Relaxed point defects in CdSb2O6 (Pnma)

Each is one defect in a periodic cell, named by the atoms that it adds and removes. Nearby atoms may have rearranged, and its site needn't be the most stable one. Unless it was free, the lattice is the bulk crystal's, which may come from another functional.

One O vacancy (Cd8O47Sb16, charge +1, atomic moments summing to 0.7 μB), loosely relaxed in r2SCAN+rVV10:
71
Lattice="0 7.4059 -5.3059 0 7.4059 5.3059 10.9873 0 0" pbc="T T T"
Sb 1.532 7.369 -5.031
O 7.814 7.903 -4.65
O 10.761 7.765 -4.073
O 5.266 7.748 -3.894
O 6.832 5.554 -3.608
O 2.329 7.938 -3.33
O 3.869 5.553 -3.059
Cd 10.503 5.554 -2.879
Sb 7.028 7.387 -2.93
Cd 0.427 9.287 -2.455
Sb 3.968 3.679 -2.406
Sb 3.967 7.427 -2.406
Sb 3.962 11.097 -2.376
O 7.11 9.256 -2.261
O 8.672 4.192 -2.002
O 8.673 6.918 -2.003
O 8.667 11.581 -1.989
O 4.139 9.258 -1.706
O 5.726 4.036 -1.433
O 5.725 7.07 -1.432
O 5.722 11.454 -1.427
O 0.234 4.076 -1.229
O 0.236 7.035 -1.229
O 0.226 11.467 -1.221
O 9.686 1.863 -0.929
O 9.687 9.247 -0.929
O 3.193 4.206 -0.662
O 3.187 6.902 -0.661
O 3.174 11.603 -0.651
O 1.604 1.838 -0.411
O 1.605 9.278 -0.415
Sb 9.442 3.694 -0.276
Sb 9.443 7.415 -0.277
Sb 9.452 11.085 -0.259
Cd 5.944 1.856 -0.226
Cd 5.943 9.251 -0.226
Sb 1.552 3.669 0.227
Cd 5.07 5.552 0.214
Sb 1.551 7.45 0.224
Cd 5.05 12.96 0.218
Sb 1.533 11.151 0.275
O 9.394 5.555 0.39
O 9.377 12.961 0.392
O 7.814 3.217 0.659
O 7.816 7.891 0.659
O 7.814 10.611 0.655
O 1.334 12.963 0.991
O 10.771 3.463 1.247
O 10.773 7.648 1.244
O 10.762 10.752 1.232
O 5.255 3.366 1.424
O 5.255 7.741 1.423
O 5.268 10.765 1.411
O 6.838 5.554 1.704
O 2.274 3.31 2.016
O 2.274 7.795 2.014
O 2.33 10.576 1.975
O 3.826 5.553 2.237
Sb 7.024 3.718 2.384
Sb 7.024 7.39 2.383
Sb 7.029 11.126 2.375
Cd 10.434 5.557 2.468
Sb 3.962 7.414 2.928
Cd 0.431 9.231 2.854
O 7.111 9.257 3.044
O 8.667 6.933 3.318
O 4.14 9.254 3.598
O 5.722 7.059 3.877
O 0.226 7.052 4.085
O 3.171 6.914 4.653
Sb 9.451 7.431 5.047

One Sb vacancy (Cd8O48Sb15, charge -5), loosely relaxed in r2SCAN+rVV10:
71
Lattice="0 7.4059 -5.3059 0 7.4059 5.3059 10.9873 0 0" pbc="T T T"
Sb 1.542 7.417 -5.036
O 7.811 7.913 -4.634
O 10.748 7.762 -4.098
O 5.251 7.754 -3.836
O 6.826 5.565 -3.641
O 2.346 7.861 -3.316
O 3.946 5.532 -3.093
Sb 7.03 7.398 -2.906
Cd 10.555 5.576 -2.825
Sb 3.969 3.694 -2.386
Sb 3.97 11.081 -2.359
Sb 3.936 7.388 -2.279
Cd 0.572 9.089 -2.268
O 7.118 9.295 -2.308
O 8.659 4.176 -2.004
O 8.616 6.938 -1.962
O 8.654 11.613 -2.031
O 4.241 9.274 -1.687
O 5.754 4.073 -1.444
O 5.801 7.072 -1.42
O 5.771 11.46 -1.43
O 0.229 3.956 -1.257
O 0.119 7.045 -1.315
O 0.192 11.602 -1.253
O 9.616 1.824 -1.01
O 9.63 9.3 -0.938
O 3.199 4.093 -0.655
O 3.248 6.842 -0.655
O 3.23 11.703 -0.657
O 1.622 1.859 -0.385
O 1.643 9.409 -0.397
Sb 9.49 3.65 -0.278
Sb 9.479 11.131 -0.312
Cd 5.952 1.834 -0.221
Sb 9.576 7.42 -0.229
Cd 5.999 9.232 -0.232
Cd 4.852 5.609 0.225
Sb 1.543 11.155 0.224
Cd 5.04 13.009 0.188
Sb 1.519 3.731 0.313
O 9.342 5.49 0.374
O 9.337 12.984 0.414
O 7.794 3.209 0.613
O 7.745 7.845 0.573
O 7.827 10.649 0.637
O 1.351 12.981 0.935
O 1.405 5.457 0.97
O 10.715 3.217 1.227
O 10.734 10.861 1.224
O 5.264 3.36 1.417
O 5.234 7.777 1.428
O 5.283 10.757 1.408
O 10.289 7.771 1.498
O 6.771 5.56 1.655
O 2.393 3.1 2.005
O 2.339 10.681 1.99
O 2.209 7.798 2.195
Sb 7.03 3.748 2.343
O 3.946 5.535 2.333
Cd 10.755 5.697 2.313
Sb 7.006 7.397 2.327
Sb 7.033 11.144 2.36
Cd 0.556 9.157 2.668
Sb 3.869 7.455 2.905
O 7.118 9.268 3.005
O 8.492 6.838 3.432
O 4.244 9.286 3.595
O 5.699 7.098 3.85
O 0.216 7.063 4.109
O 3.243 6.988 4.746
Sb 9.449 7.428 5.023

One Sb vacancy (Cd8O48Sb15, charge -4, atomic moments summing to 0.8 μB), loosely relaxed in r2SCAN+rVV10:
71
Lattice="0 7.4059 -5.3059 0 7.4059 5.3059 10.9873 0 0" pbc="T T T"
Sb 1.548 7.4 -5.027
O 7.821 7.915 -4.621
O 10.762 7.763 -4.075
O 5.263 7.749 -3.833
O 6.839 5.565 -3.623
O 2.367 7.908 -3.33
O 3.934 5.534 -3.089
Sb 7.046 7.4 -2.895
Cd 10.546 5.563 -2.837
Sb 3.972 3.694 -2.395
Sb 3.979 11.097 -2.361
Sb 3.946 7.391 -2.283
Cd 0.577 9.097 -2.273
O 7.118 9.295 -2.292
O 8.664 4.175 -1.999
O 8.651 6.941 -1.955
O 8.663 11.603 -2.027
O 4.22 9.285 -1.709
O 5.747 4.064 -1.442
O 5.812 7.078 -1.416
O 5.768 11.472 -1.431
O 0.229 3.971 -1.256
O 0.149 6.992 -1.253
O 0.198 11.592 -1.259
O 9.641 1.824 -0.991
O 9.649 9.28 -0.937
O 3.19 4.116 -0.66
O 3.266 6.86 -0.651
O 3.231 11.702 -0.659
O 1.624 1.84 -0.403
O 1.639 9.395 -0.406
Sb 9.475 3.645 -0.276
Sb 9.482 11.12 -0.305
Cd 5.941 1.828 -0.219
Sb 9.552 7.42 -0.203
Cd 5.979 9.238 -0.232
Cd 4.896 5.62 0.209
Sb 1.552 11.142 0.225
Cd 5.049 13.01 0.201
Sb 1.524 3.698 0.258
O 9.342 5.484 0.386
O 9.349 12.977 0.419
O 7.797 3.201 0.625
O 7.742 7.848 0.587
O 7.832 10.64 0.64
O 1.32 5.559 0.799
O 1.358 12.97 0.952
O 10.752 3.273 1.224
O 10.743 10.846 1.222
O 5.261 3.364 1.414
O 5.235 7.778 1.43
O 5.287 10.764 1.405
O 10.307 7.738 1.508
O 6.773 5.558 1.664
O 2.336 3.24 2.003
O 2.345 10.651 1.986
O 2.195 7.739 2.164
O 3.896 5.536 2.293
Cd 10.698 5.674 2.346
Sb 7.002 7.397 2.341
Sb 7.031 3.745 2.351
Sb 7.037 11.139 2.363
Cd 0.557 9.14 2.667
Sb 3.871 7.45 2.899
O 7.114 9.268 3.019
O 8.492 6.841 3.443
O 4.215 9.284 3.594
O 5.688 7.091 3.851
O 0.217 7.052 4.124
O 3.236 6.977 4.733
Sb 9.45 7.424 5.038

One interstitial O atom (Cd8O49Sb16, charge -2), loosely relaxed in r2SCAN+rVV10:
73
Lattice="0 7.4059 -5.3059 0 7.4059 5.3059 10.9873 0 0" pbc="T T T"
Sb 1.497 7.353 -4.989
O 7.791 7.923 -4.595
O 10.71 7.684 -4.018
O 5.225 7.789 -3.836
O 6.808 5.604 -3.569
O 2.26 7.867 -3.26
O 3.878 5.585 -2.991
Sb 6.988 7.42 -2.878
Cd 10.528 5.521 -2.826
Cd 0.402 9.306 -2.493
Sb 3.864 11.12 -2.473
Sb 3.817 3.691 -2.323
Sb 3.915 7.457 -2.346
O 7.061 9.273 -2.16
O 1.889 3.658 -2.006
O 8.57 4.209 -1.876
O 8.607 6.929 -1.935
O 8.618 11.609 -1.913
O 4.065 9.306 -1.69
O 5.712 4.047 -1.395
O 5.68 7.124 -1.38
O 5.617 11.466 -1.374
O 0.155 7.06 -1.186
O 0.189 11.46 -1.188
O 10.932 4.236 -1.068
O 9.621 1.863 -0.865
O 9.614 9.256 -0.913
O 2.953 11.805 -0.93
O 3.127 6.938 -0.638
O 1.487 9.231 -0.481
O 1.49 1.8 -0.296
O 3.509 4.157 -0.322
Cd 5.882 1.903 -0.197
Sb 9.403 7.426 -0.214
Sb 9.462 11.081 -0.214
Sb 9.361 3.706 -0.131
Cd 5.817 9.33 -0.145
Sb 1.603 3.776 0.039
Cd 5.105 5.6 0.228
Sb 1.579 11.094 0.241
Sb 1.483 7.41 0.28
Cd 4.964 12.93 0.268
O 9.356 12.953 0.447
O 9.222 5.604 0.537
O 7.758 7.924 0.704
O 7.853 10.634 0.746
O 7.741 3.207 0.775
O 1.33 5.564 0.9
O 1.347 12.918 0.988
O 10.733 3.401 1.276
O 10.719 7.763 1.277
O 3.01 10.402 1.279
O 10.811 10.75 1.266
O 5.279 3.335 1.497
O 5.236 7.783 1.464
O 5.332 10.828 1.485
O 6.779 5.569 1.793
O 2.261 3.222 1.88
O 2.241 7.882 2.047
O 3.897 5.61 2.229
Cd 10.584 5.521 2.436
Sb 6.995 7.415 2.438
Sb 6.995 11.161 2.443
Sb 6.969 3.741 2.497
Sb 3.921 7.443 2.948
Cd 0.433 9.282 2.94
O 7.097 9.261 3.104
O 8.633 6.919 3.363
O 4.137 9.257 3.628
O 5.688 7.074 3.926
O 0.192 7.029 4.121
O 3.172 6.98 4.711
Sb 9.422 7.423 5.079

One interstitial Cd atom (Cd9O48Sb16, charge +2), loosely relaxed in r2SCAN+rVV10:
73
Lattice="0 7.4059 -5.3059 0 7.4059 5.3059 10.9873 0 0" pbc="T T T"
Sb 1.563 7.395 -5.079
O 7.923 7.917 -4.596
O 10.746 7.765 -4.125
O 5.274 7.732 -3.9
O 6.85 5.527 -3.669
O 2.357 7.885 -3.351
Cd 9.309 9.256 -3.136
O 3.917 5.549 -3.04
Cd 10.57 5.593 -2.892
Sb 6.983 7.309 -2.94
Sb 3.999 3.677 -2.374
Sb 3.973 7.409 -2.389
Sb 3.974 11.106 -2.389
Cd 0.941 9.258 -2.272
O 7.139 9.257 -2.343
O 8.668 4.256 -2.052
O 8.723 7.036 -2.053
O 8.722 11.48 -2.053
O 4.16 9.257 -1.736
O 5.777 4.042 -1.44
O 5.74 7.066 -1.42
O 5.74 11.448 -1.42
O 0.265 4.06 -1.264
O 0.287 7.096 -1.223
O 0.287 11.418 -1.223
O 9.665 1.851 -0.99
O 9.77 9.257 -0.937
O 3.216 4.194 -0.652
O 3.184 6.921 -0.664
O 3.185 11.594 -0.663
O 1.626 1.852 -0.417
Sb 9.479 3.722 -0.376
Sb 9.497 7.414 -0.254
Sb 9.496 11.1 -0.254
Cd 5.971 1.852 -0.227
O 1.71 9.258 -0.232
Cd 5.946 9.258 -0.248
Sb 1.563 3.715 0.227
Cd 5.019 5.56 0.203
Cd 5.019 12.954 0.203
Sb 1.572 7.357 0.324
Sb 1.572 11.158 0.324
O 9.389 5.55 0.35
O 9.389 12.963 0.35
O 7.841 7.908 0.617
O 7.839 10.608 0.615
O 7.922 3.191 0.709
O 1.347 5.52 0.955
O 1.347 12.996 0.955
O 10.746 3.344 1.182
O 10.774 7.716 1.247
O 10.773 10.799 1.246
O 5.275 3.377 1.406
O 5.274 7.763 1.409
O 5.275 10.752 1.409
O 6.85 5.582 1.636
O 2.358 3.224 1.954
O 2.332 7.861 2.046
O 2.332 10.653 2.047
O 3.917 5.56 2.266
Sb 7.038 7.411 2.34
Sb 7.038 11.104 2.34
Sb 6.984 3.799 2.365
Cd 10.57 5.514 2.413
Cd 0.491 9.258 2.841
Sb 3.999 7.432 2.932
O 7.166 9.257 3.037
O 8.668 6.852 3.253
O 4.193 9.257 3.619
O 5.777 7.067 3.865
O 0.265 7.048 4.043
O 3.215 6.916 4.654
Sb 9.479 7.386 4.929

One interstitial Sb atom (Cd8O48Sb17, charge +5), loosely relaxed in r2SCAN+rVV10:
73
Lattice="0 7.4059 -5.3059 0 7.4059 5.3059 10.9873 0 0" pbc="T T T"
Sb 1.615 7.393 -5.097
O 7.976 8 -4.479
O 10.507 7.927 -3.993
O 5.258 7.745 -3.89
O 6.858 5.501 -3.737
O 2.313 7.888 -3.357
Sb 9.131 9.255 -3.156
O 3.912 5.561 -3.057
Cd 10.554 5.575 -2.879
Sb 6.9 7.222 -2.932
Sb 3.988 3.681 -2.409
Sb 3.923 7.405 -2.383
O 7.252 9.258 -2.402
Sb 3.923 11.111 -2.382
Cd 0.99 9.257 -2.241
O 8.707 7.148 -2.116
O 8.705 11.371 -2.114
O 8.625 4.31 -2.046
O 4.122 9.258 -1.75
O 5.773 4.039 -1.467
O 5.709 7.092 -1.399
O 5.708 11.423 -1.4
O 0.24 4.024 -1.19
O 0.252 7.064 -1.221
O 9.75 9.257 -1.183
O 0.253 11.453 -1.22
O 9.597 1.852 -1.02
O 3.241 4.193 -0.662
O 3.139 6.907 -0.665
O 3.142 11.608 -0.662
O 1.545 1.853 -0.382
Sb 9.439 3.713 -0.4
Cd 5.834 1.853 -0.253
Sb 9.484 7.372 -0.264
Sb 9.484 11.143 -0.265
O 1.664 9.258 -0.198
Cd 5.866 9.258 -0.237
Sb 1.617 3.717 0.208
Cd 4.985 5.559 0.181
Cd 4.985 12.955 0.181
Sb 1.541 7.344 0.335
Sb 1.542 11.172 0.335
O 9.354 5.516 0.356
O 9.354 12.998 0.356
O 7.843 7.93 0.575
O 7.844 10.585 0.576
O 7.974 3.108 0.828
O 1.273 5.479 0.964
O 1.274 13.036 0.965
O 10.728 7.733 1.229
O 10.728 10.783 1.229
O 10.504 3.176 1.315
O 5.258 3.365 1.416
O 5.26 7.762 1.384
O 5.261 10.754 1.384
O 6.856 5.609 1.568
O 2.314 3.222 1.949
O 2.278 7.819 2.067
O 2.279 10.694 2.067
O 3.912 5.548 2.25
Sb 7.024 7.437 2.311
Sb 7.025 11.079 2.311
Sb 6.9 3.888 2.374
Cd 10.553 5.532 2.427
Cd 0.481 9.258 2.835
Sb 3.987 7.428 2.899
O 7.153 9.258 3.043
O 8.625 6.8 3.257
O 4.121 9.258 3.588
O 5.773 7.071 3.839
O 0.24 7.086 4.115
O 3.239 6.918 4.645
Sb 9.439 7.395 4.903

One interstitial Sb atom (Cd8O48Sb17, charge +3), loosely relaxed in r2SCAN+rVV10:
73
Lattice="0 7.4059 -5.3059 0 7.4059 5.3059 10.9873 0 0" pbc="T T T"
Sb 1.474 7.377 -4.995
O 7.792 7.962 -4.706
O 10.689 7.747 -4.065
O 5.203 7.773 -3.918
O 6.789 5.553 -3.63
O 2.267 7.885 -3.266
O 3.846 5.552 -3.032
Sb 6.99 7.429 -3.033
Cd 10.491 5.553 -2.853
Sb 3.931 3.692 -2.415
Sb 3.93 7.412 -2.413
Cd 0.44 9.258 -2.418
O 7.052 9.264 -2.305
Sb 3.879 11.006 -2.282
O 8.631 11.613 -2.009
O 8.539 4.206 -1.933
O 8.542 6.901 -1.935
O 4.123 9.197 -1.647
O 5.733 4.024 -1.489
O 5.734 7.08 -1.487
O 5.658 11.425 -1.404
O 0.201 4.024 -1.217
O 0.203 7.081 -1.218
O 0.207 11.463 -1.215
O 9.603 1.823 -0.99
O 9.605 9.283 -0.991
O 3.151 4.195 -0.611
O 3.154 6.915 -0.61
O 3.126 11.599 -0.604
Cd 7.16 5.555 -0.495
O 1.577 1.845 -0.358
O 1.579 9.264 -0.358
Sb 9.464 3.606 -0.268
Sb 9.467 7.501 -0.269
Sb 9.433 11.115 -0.288
Cd 5.925 1.896 -0.222
Cd 5.921 9.208 -0.221
Cd 4.991 12.959 0.212
Sb 1.472 3.694 0.303
O 9.314 5.553 0.327
Sb 1.476 7.414 0.302
Sb 1.473 11.137 0.313
O 9.299 12.958 0.416
Sb 4.522 5.542 0.466
O 7.713 3.346 0.619
O 7.718 7.759 0.618
O 7.791 10.548 0.599
O 1.333 5.554 0.947
O 1.291 12.96 1.003
O 10.689 10.765 1.242
O 10.701 3.365 1.263
O 10.704 7.742 1.262
O 5.14 3.447 1.439
O 5.147 7.667 1.444
O 5.204 10.739 1.385
O 6.692 5.553 1.772
O 2.27 3.212 2.029
O 2.273 7.894 2.028
O 2.267 10.626 2.042
O 3.754 5.552 2.333
Sb 6.99 11.083 2.272
Sb 6.979 3.715 2.434
Cd 10.515 5.554 2.433
Sb 6.981 7.392 2.433
Cd 0.439 9.255 2.889
Sb 3.882 7.506 3.022
O 7.06 9.249 3.002
O 8.631 6.898 3.297
O 4.123 9.315 3.663
O 5.661 7.088 3.903
O 0.207 7.052 4.09
O 3.127 6.916 4.699
Sb 9.434 7.396 5.018

One interstitial Sb atom (Cd8O48Sb17, charge +4, atomic moments summing to 0.9 μB), loosely relaxed in r2SCAN+rVV10:
73
Lattice="0 7.4059 -5.3059 0 7.4059 5.3059 10.9873 0 0" pbc="T T T"
Sb 1.474 7.378 -4.991
O 7.787 7.959 -4.708
O 10.691 7.749 -4.066
O 5.211 7.77 -3.905
O 6.782 5.553 -3.625
O 2.269 7.881 -3.253
O 3.841 5.553 -3.031
Sb 6.998 7.423 -3.032
Cd 10.503 5.552 -2.856
Sb 3.932 3.701 -2.413
Sb 3.931 7.406 -2.412
Cd 0.431 9.251 -2.413
O 7.023 9.262 -2.315
Sb 3.866 10.997 -2.28
O 8.618 11.622 -2.016
O 8.545 4.202 -1.932
O 8.546 6.905 -1.932
O 4.136 9.19 -1.65
O 5.719 4.057 -1.455
O 5.72 7.05 -1.456
O 5.651 11.428 -1.435
O 0.216 4.027 -1.211
O 0.217 7.079 -1.212
O 0.207 11.454 -1.216
O 9.592 1.822 -0.995
O 9.593 9.283 -0.996
O 3.209 4.22 -0.56
O 3.209 6.886 -0.56
O 3.131 11.6 -0.605
Cd 7.196 5.555 -0.515
O 1.599 1.853 -0.358
O 1.6 9.254 -0.359
Sb 9.475 3.601 -0.263
Sb 9.478 7.505 -0.263
Sb 9.432 11.116 -0.289
Cd 5.933 1.884 -0.224
Cd 5.932 9.222 -0.223
Cd 4.99 12.959 0.206
Sb 1.476 3.695 0.315
O 9.321 5.553 0.333
Sb 1.476 7.411 0.315
Sb 1.473 11.135 0.316
O 9.297 12.958 0.415
Sb 4.518 5.548 0.502
O 7.71 3.346 0.611
O 7.713 7.759 0.611
O 7.787 10.552 0.598
O 1.342 5.554 0.956
O 1.298 12.96 1.001
O 10.691 10.762 1.241
O 10.705 3.364 1.268
O 10.706 7.743 1.268
O 5.109 3.504 1.387
O 5.113 7.606 1.388
O 5.211 10.741 1.401
O 6.629 5.553 1.715
O 2.263 3.204 2.04
O 2.264 7.904 2.038
O 2.268 10.631 2.054
O 3.74 5.553 2.31
Sb 6.998 11.089 2.274
Sb 6.984 3.714 2.418
Cd 10.52 5.553 2.44
Sb 6.983 7.393 2.418
Cd 0.43 9.261 2.894
Sb 3.868 7.516 3.024
O 7.025 9.251 2.992
O 8.618 6.891 3.289
O 4.137 9.323 3.657
O 5.652 7.084 3.871
O 0.207 7.058 4.09
O 3.13 6.913 4.699
Sb 9.431 7.394 5.016

O in place of one Cd atom (Cd7O49Sb16, charge -2), loosely relaxed in r2SCAN+rVV10:
72
Lattice="0 7.4059 -5.3059 0 7.4059 5.3059 10.9873 0 0" pbc="T T T"
Sb 1.531 7.405 -4.995
O 7.825 7.885 -4.665
O 10.77 7.689 -4.111
O 5.291 7.739 -3.884
O 6.819 5.552 -3.603
O 2.401 7.889 -3.34
O 3.923 5.549 -3.022
Cd 10.596 5.616 -2.875
Sb 7.06 7.391 -2.929
Sb 3.959 3.683 -2.37
Sb 3.977 7.438 -2.381
Sb 3.976 11.077 -2.381
O 7.057 9.257 -2.277
O 9.965 9.269 -2.289
O 8.687 4.171 -1.991
O 8.611 6.826 -1.935
O 8.606 11.695 -1.93
O 4.206 9.257 -1.68
O 5.737 4.042 -1.413
O 5.743 7.062 -1.426
O 5.742 11.452 -1.426
O 0.263 4.046 -1.257
O 0.212 6.979 -1.169
O 0.212 11.541 -1.166
O 9.665 1.851 -0.97
O 9.381 9.259 -0.945
O 3.175 4.186 -0.653
O 3.189 6.923 -0.658
O 3.191 11.593 -0.657
O 1.633 1.851 -0.406
Sb 9.495 3.675 -0.267
Sb 9.471 7.372 -0.263
O 1.635 9.259 -0.339
Sb 9.473 11.143 -0.264
Cd 5.974 1.853 -0.203
Cd 5.988 9.257 -0.21
Cd 5.02 5.559 0.222
Sb 1.528 7.415 0.242
Sb 1.529 11.102 0.243
Cd 5.019 12.955 0.222
Sb 1.53 3.702 0.312
O 9.334 5.539 0.426
O 9.334 12.975 0.428
O 7.823 3.225 0.641
O 7.828 7.887 0.683
O 7.83 10.626 0.683
O 1.382 5.574 0.952
O 1.389 12.942 0.956
O 10.766 3.414 1.197
O 10.752 7.758 1.24
O 10.753 10.759 1.242
O 5.291 3.37 1.423
O 5.271 7.754 1.44
O 5.272 10.761 1.44
O 6.818 5.555 1.705
O 2.4 3.223 1.967
O 2.336 7.888 1.992
O 2.337 10.625 1.993
O 3.922 5.56 2.284
Sb 7.061 3.717 2.379
Cd 10.595 5.492 2.431
Sb 7.041 7.38 2.397
Sb 7.04 11.134 2.396
Sb 3.959 7.426 2.935
Cd 0.488 9.257 2.871
O 7.104 9.258 3.054
O 8.69 6.941 3.313
O 4.184 9.258 3.616
O 5.737 7.068 3.893
O 0.265 7.062 4.048
O 3.176 6.924 4.652
Sb 9.498 7.431 5.039

O in place of one Cd atom (Cd7O49Sb16, charge -4), loosely relaxed in r2SCAN+rVV10:
72
Lattice="0 7.4059 -5.3059 0 7.4059 5.3059 10.9873 0 0" pbc="T T T"
Sb 1.416 7.384 -5.026
O 7.767 7.881 -4.72
O 10.611 7.639 -4.156
O 5.267 7.806 -3.889
O 6.792 5.577 -3.632
O 2.001 7.749 -3.088
O 3.866 5.598 -3.04
Sb 7.031 7.416 -2.951
Cd 10.51 5.591 -2.908
O 1.199 8.839 -2.634
Sb 3.936 3.727 -2.374
Sb 4.004 11.135 -2.358
Sb 3.942 7.494 -2.328
O 7.129 9.285 -2.285
O 8.689 4.192 -2.041
O 8.65 6.896 -2.016
O 8.697 11.6 -2.045
O 4.215 9.328 -1.621
O 5.735 4.077 -1.433
O 5.736 7.091 -1.428
O 5.781 11.508 -1.425
O 0.259 4.028 -1.251
O 0.248 11.484 -1.203
O 0.216 6.866 -1.114
O 9.639 1.833 -1.006
O 9.651 9.223 -0.951
O 3.125 4.232 -0.673
O 3.158 11.647 -0.657
O 3.205 6.946 -0.561
O 1.586 1.835 -0.391
Sb 9.483 3.68 -0.304
Sb 9.475 7.42 -0.303
Sb 9.485 11.03 -0.327
Cd 5.966 1.886 -0.225
Cd 6.008 9.284 -0.218
O 1.729 9.236 -0.149
Cd 4.972 5.562 0.214
Cd 4.988 13.004 0.232
Sb 1.511 3.683 0.329
Sb 1.505 7.377 0.299
Sb 1.517 11.091 0.264
O 9.292 12.903 0.316
O 9.29 5.547 0.376
O 7.813 3.218 0.602
O 7.791 7.885 0.614
O 7.799 10.622 0.619
O 1.369 5.53 1.035
O 1.33 12.934 0.962
O 10.719 3.393 1.206
O 10.72 10.764 1.238
O 10.712 7.726 1.261
O 5.307 3.387 1.432
O 5.218 7.796 1.434
O 5.24 10.791 1.417
O 6.782 5.576 1.658
O 2.623 3.168 1.796
O 2.291 10.652 2.038
O 2.258 7.849 2.09
Sb 7.058 3.747 2.342
O 3.908 5.599 2.302
Sb 6.994 7.407 2.339
Sb 7.025 11.152 2.349
Cd 10.521 5.486 2.402
Cd 0.46 9.265 2.854
Sb 3.932 7.463 2.971
O 7.097 9.275 3.017
O 8.641 6.903 3.234
O 4.17 9.301 3.632
O 5.729 7.092 3.884
O 0.214 7.033 4.012
O 3.167 6.984 4.731
Sb 9.406 7.38 4.966

O in place of one Cd atom (Cd7O49Sb16, charge -1, atomic moments summing to 0.8 μB), loosely relaxed in r2SCAN+rVV10:
72
Lattice="0 7.4059 -5.3059 0 7.4059 5.3059 10.9873 0 0" pbc="T T T"
Sb 1.529 7.412 -5.004
O 7.834 7.908 -4.641
O 10.762 7.718 -4.115
O 5.286 7.752 -3.884
O 6.828 5.552 -3.61
O 2.384 7.88 -3.341
O 3.923 5.549 -3.03
Cd 10.62 5.61 -2.869
Sb 7.033 7.385 -2.929
Sb 3.959 3.684 -2.377
Sb 3.967 7.435 -2.39
Sb 3.966 11.08 -2.39
O 7.138 9.258 -2.254
O 10.038 9.259 -2.172
O 8.664 4.203 -1.978
O 8.636 6.894 -1.947
O 8.635 11.622 -1.946
O 4.197 9.258 -1.692
O 5.735 4.04 -1.415
O 5.739 7.069 -1.423
O 5.739 11.447 -1.423
O 0.249 4.044 -1.255
O 0.191 6.981 -1.164
O 0.191 11.534 -1.164
O 9.647 1.851 -1.005
O 9.598 9.257 -0.899
O 3.17 4.19 -0.662
O 3.182 6.926 -0.667
O 3.183 11.589 -0.665
O 1.632 1.853 -0.417
Sb 9.486 3.657 -0.277
O 1.592 9.259 -0.347
Cd 5.969 1.852 -0.217
Sb 9.458 7.283 -0.227
Cd 5.957 9.258 -0.216
Sb 9.458 11.231 -0.227
Cd 5.012 5.555 0.216
Sb 1.532 7.41 0.245
Sb 1.533 11.107 0.246
Cd 5.011 12.96 0.216
Sb 1.529 3.7 0.302
O 9.322 5.492 0.46
O 9.322 13.021 0.46
O 7.832 3.201 0.664
O 7.849 7.898 0.668
O 7.848 10.616 0.667
O 1.368 5.569 0.947
O 1.37 12.948 0.947
O 10.761 3.391 1.192
O 10.733 7.747 1.232
O 10.733 10.769 1.233
O 5.286 3.357 1.422
O 5.278 7.751 1.427
O 5.278 10.765 1.428
O 6.828 5.557 1.696
O 2.383 3.23 1.965
O 2.329 7.888 1.988
O 2.33 10.627 1.988
O 3.922 5.561 2.276
Sb 7.034 3.724 2.377
Cd 10.621 5.498 2.437
Sb 7.034 7.382 2.393
Sb 7.034 11.134 2.393
Sb 3.96 7.426 2.929
Cd 0.495 9.258 2.862
O 7.115 9.258 3.036
O 8.665 6.907 3.327
O 4.178 9.258 3.602
O 5.736 7.07 3.891
O 0.25 7.065 4.051
O 3.169 6.92 4.642
Sb 9.486 7.451 5.029

O in place of one Cd atom (Cd7O49Sb16, charge +1, atomic moments summing to 0.9 μB), loosely relaxed in r2SCAN+rVV10:
72
Lattice="0 7.4059 -5.3059 0 7.4059 5.3059 10.9873 0 0" pbc="T T T"
Sb 1.518 7.461 -5.027
O 7.807 7.91 -4.67
O 10.732 7.795 -4.113
O 5.279 7.763 -3.893
O 6.839 5.556 -3.62
O 2.382 7.953 -3.355
O 3.886 5.558 -3.067
Cd 10.507 5.579 -2.873
Sb 7.038 7.395 -2.944
Sb 3.951 3.686 -2.408
Sb 3.975 7.436 -2.405
Sb 3.974 11.074 -2.405
O 7.167 9.254 -2.24
O 8.655 4.215 -1.999
O 8.689 6.949 -1.998
O 8.685 11.559 -2
O 4.141 9.255 -1.669
O 0.299 9.247 -1.539
O 5.715 4.032 -1.444
O 5.734 7.066 -1.442
O 5.733 11.442 -1.441
O 0.233 4.016 -1.244
O 0.215 11.678 -1.153
O 9.625 1.845 -1.056
O 0.218 6.821 -1.148
O 9.942 9.25 -0.948
O 3.124 4.197 -0.703
O 3.17 6.93 -0.676
O 3.171 11.58 -0.673
O 1.645 1.849 -0.48
O 1.34 9.253 -0.509
Cd 5.943 1.85 -0.254
Sb 9.453 3.635 -0.295
Sb 9.464 7.282 -0.254
Sb 9.465 11.224 -0.26
Cd 5.94 9.256 -0.23
Cd 5.05 5.534 0.195
Cd 5.051 12.974 0.196
Sb 1.516 3.643 0.28
Sb 1.525 7.217 0.267
Sb 1.521 11.297 0.264
O 9.321 5.479 0.437
O 9.324 13.027 0.437
O 7.805 3.193 0.635
O 7.872 7.913 0.634
O 7.872 10.597 0.632
O 1.359 5.457 1.042
O 1.353 13.056 1.046
O 10.733 3.316 1.197
O 10.77 7.706 1.207
O 10.769 10.802 1.205
O 5.277 3.339 1.412
O 5.278 7.731 1.398
O 5.277 10.779 1.398
O 6.837 5.546 1.685
O 2.344 7.924 1.884
O 2.342 10.588 1.881
O 2.37 3.164 1.964
O 3.89 5.547 2.238
Sb 7.036 3.706 2.361
Cd 10.514 5.515 2.433
Sb 7.03 7.38 2.365
Sb 7.03 11.129 2.365
Cd 0.466 9.256 2.819
Sb 3.954 7.418 2.897
O 7.109 9.254 3.006
O 8.656 6.883 3.304
O 4.147 9.254 3.559
O 5.716 7.071 3.862
O 0.234 7.08 4.065
O 3.121 6.901 4.599
Sb 9.451 7.462 5.007
